Relaxed surfaces of RbLa3Hf4Te2Sb2O24 (P-3)

Miller indices refer to the conventional cell with roughly a = 5.4 Å, c = 21.6 Å. A slab's termination, or an adsorbate's site, needn't be the most stable one. Unless it was free, the lattice is the bulk crystal's, which may come from another functional.

A (10-14) slab (12 Hf, 9 La, 72 O, 3 Rb, 6 Sb and 6 Te atoms), relaxed in r2SCAN with the first 36 atoms held:
108
Lattice="5.3976 0 0 0 28.587 0 0 0 25.9392" pbc="T T F"
O 1.6 8.994 11.486
O 4.456 2.024 11.719
O 0.63 11.687 11.71
O 3.416 4.887 11.79
O 1.652 23.71 11.839
Te 0 9.935 12.12
O 3.381 19.624 12.12
O 0.708 26.445 12.058
O 4.452 16.698 12.165
Hf 2.699 2.992 12.297
O 4.48 8.221 12.38
Sb 0 24.63 12.467
O 1.65 1.221 12.647
Hf 2.699 17.62 12.586
La 0 5.957 12.8
O 4.463 22.898 12.778
O 3.822 10.615 12.95
Rb 2.699 13.3 12.97
O 1.576 15.984 12.99
La 2.699 27.593 12.97
La 0 20.643 13.139
O 0.935 3.701 13.162
O 3.747 25.378 13.293
Hf 2.699 8.979 13.353
Sb 0 1.969 13.472
O 0.918 18.378 13.56
Hf 2.699 23.607 13.643
O 2.017 6.976 13.82
O 0.946 9.902 13.775
Te 0 16.664 13.819
O 4.689 0.154 13.881
O 3.746 2.889 14.101
O 1.982 21.712 14.149
O 4.768 14.913 14.229
O 0.942 24.576 14.221
O 3.798 17.606 14.453
O 2.723 13.786 7.079
O 1.616 4.941 8.276
O 3.912 11.418 8.285
O 0.839 7.901 8.387
O 4.259 26.682 8.394
O 3.513 0.872 8.497
Te 2.545 12.764 8.524
O 1.808 19.81 8.63
O 1.43 11.181 8.735
O 0.803 22.655 8.74
Hf 0.153 6.18 8.907
O 4.395 4.262 9.104
Sb 2.823 27.796 9.081
La 2.59 9.026 9.227
Hf 0.202 20.89 9.246
O 1.81 26.039 9.209
O 1.015 13.586 9.342
Rb 5.38 16.303 9.449
O 4.412 19.119 9.397
La 5.277 2.092 9.477
O 3.614 6.728 9.487
O 1.063 28.469 9.634
La 2.566 23.716 9.659
Hf 5.219 11.99 9.81
Sb 2.731 4.967 9.868
O 3.613 13.272 10.029
O 3.669 21.47 9.989
Hf 0.023 26.625 10.037
Te 2.824 19.692 10.227
O 2.025 3.149 10.36
O 4.64 10.007 10.369
O 2.175 17.944 10.632
O 4.714 24.756 10.603
O 1.078 5.949 10.658
O 3.737 27.7 10.796
O 1.184 20.656 10.969
O 4.213 5.944 14.97
O 1.66 27.486 15.143
O 0.684 1.844 15.336
O 3.223 8.655 15.307
O 4.32 20.65 15.281
O 0.757 16.592 15.571
O 3.373 23.45 15.579
Te 2.573 6.907 15.712
O 1.728 5.13 15.95
O 1.785 13.327 15.911
Hf 5.374 28.561 15.902
Hf 0.179 14.609 16.129
Sb 2.667 21.632 16.072
La 2.832 2.883 16.28
O 4.335 26.717 16.305
O 0.986 7.481 16.542
Rb 0.017 10.296 16.49
O 1.784 19.872 16.452
La 0.121 24.507 16.462
O 4.383 13.014 16.597
O 3.587 0.56 16.73
Hf 5.195 5.709 16.693
La 2.808 17.573 16.712
O 1.003 22.337 16.835
Sb 2.574 27.39 16.858
Hf 5.244 20.42 17.032
O 4.594 3.944 17.199
O 3.967 15.419 17.204
O 3.59 6.79 17.309
Te 2.852 13.836 17.415
O 1.885 25.727 17.442
O 1.139 28.505 17.545
O 4.559 18.698 17.552
O 1.485 15.182 17.654
O 3.781 21.658 17.663
O 2.675 12.813 18.861
